Relaxed structures: In0.125Ga0.875As/In0.5Ga0.5P on In0.5Ga0.5P(001)

Each layer is strained to the substrate's lattice, and an alloy is one quasirandom cell.

Bulk In0.125Ga0.875As, strained in its (001) plane (In0.125Ga0.875As), relaxed in r2SCAN+rVV10:
{"group": "C2", "cell": {"a": 11.32, "b": 11.32, "c": 11.497, "beta": 90.0}, "sites": [["As", "2a", 0, 0.2501, 0], ["As", "2a", 0, 0.7384, 0], ["As", "2b", 0, 0.2518, 0.5], ["As", "2b", 0, 0.7499, 0.5], ["As", "4c", 0.0011, 0.499, 0.2521], ["As", "4c", 0.0055, 0.0057, 0.2574], ["As", "4c", 0.244, 0.2451, 0.2594], ["As", "4c", 0.2446, 0.5059, 0.9923], ["As", "4c", 0.2492, 0.4992, 0.4981], ["As", "4c", 0.25, 0.2498, 0.7499], ["Ga", "4c", 0.1231, 0.375, 0.8727], ["Ga", "4c", 0.1233, 0.375, 0.3772], ["Ga", "4c", 0.1247, 0.6228, 0.6226], ["Ga", "4c", 0.1249, 0.1273, 0.1278], ["Ga", "4c", 0.125, 0.127, 0.6229], ["Ga", "4c", 0.1253, 0.6227, 0.1268], ["Ga", "4c", 0.1269, 0.8749, 0.3771], ["In", "4c", 0.127, 0.8756, 0.8731]]}

A superlattice of the two layers (24 As, 32 Ga, 16 In and 24 P atoms), relaxed in r2SCAN:
96
Lattice="8.0045 0 0 0 8.0045 0 0 0 34.2114" pbc="T T T"
Ga 0.001 4.05 0.703
In 0.008 7.971 0.698
Ga 3.998 7.963 0.73
Ga 4 4.036 0.757
As 6.017 4.101 2.119
As 1.989 4.031 2.173
As 5.919 7.907 2.188
As 2.086 7.988 2.245
Ga 2.013 2.021 3.61
In 5.997 2.02 3.636
Ga 2.012 5.992 3.646
Ga 5.993 5.987 3.648
As 0.1 2 5.121
As 3.907 2.009 5.135
As 0.002 6.004 5.056
As 4.002 5.989 5.073
Ga 0.02 4.015 6.499
Ga 3.988 4.012 6.498
Ga 0.019 7.991 6.499
Ga 3.987 7.989 6.5
As 6.007 0.001 7.901
As 2.016 4.014 7.911
As 5.993 4 7.885
As 2.002 7.991 7.927
Ga 2.016 2.011 9.314
Ga 5.993 2.011 9.314
Ga 2.015 5.992 9.314
Ga 5.991 5.992 9.312
As 0.004 2.084 10.692
As 0.015 5.92 10.676
As 3.987 6.013 10.741
As 4.003 1.988 10.758
Ga 3.991 4.01 12.143
Ga 0.03 4.013 12.175
In 0.029 7.995 12.205
Ga 3.981 7.992 12.193
As 5.994 4.081 13.518
As 2.032 3.99 13.621
As 5.908 7.911 13.649
As 2.102 0.016 13.753
Ga 2.054 2.042 15.138
In 5.975 2.035 15.091
Ga 2.041 5.966 15.079
Ga 5.964 5.956 15.067
As 8.001 5.923 16.421
As 4.005 5.976 16.54
As 0.083 2.088 16.56
As 3.944 2.01 16.678
Ga 4 4.038 18.022
Ga 0 4.05 17.978
Ga 4.002 7.954 18.007
In 7.999 7.962 18.025
P 1.992 4.037 19.281
P 6.008 4.09 19.322
P 5.885 7.904 19.437
P 2.116 7.983 19.396
In 2.042 2.046 20.831
In 5.966 2.033 20.822
Ga 5.961 5.959 20.794
In 2.032 5.969 20.884
P 7.87 6 22.178
P 0 1.995 22.291
P 4.13 5.893 22.3
P 4.008 2.116 22.413
Ga 4.047 4.041 23.767
In 7.962 4.035 23.756
In 4.041 7.973 23.759
In 7.953 7.964 23.758
P 2.107 4.113 25.114
P 5.896 4.005 25.235
P 1.994 7.894 25.226
P 5.998 0.007 25.348
In 2.032 2.034 26.577
Ga 5.962 2.039 26.594
Ga 2.036 5.969 26.568
Ga 5.969 5.976 26.58
P 8.002 5.896 27.828
P 7.89 2.117 27.935
P 4.005 6.007 27.935
P 4.108 1.993 28.042
Ga 4.033 4.034 29.273
Ga 7.956 4.043 29.288
Ga 4.045 7.968 29.317
In 7.962 7.974 29.281
P 2.008 3.996 30.505
P 2.095 0.015 30.626
P 5.975 4.112 30.652
P 5.91 7.891 30.772
In 2.044 2.049 32.109
In 5.961 2.038 32.123
In 2.033 5.966 32.065
Ga 5.954 5.959 32.142
P 7.928 5.906 33.454
P 0.005 2.111 33.582
P 4.059 5.98 33.587
P 3.998 2.013 33.714
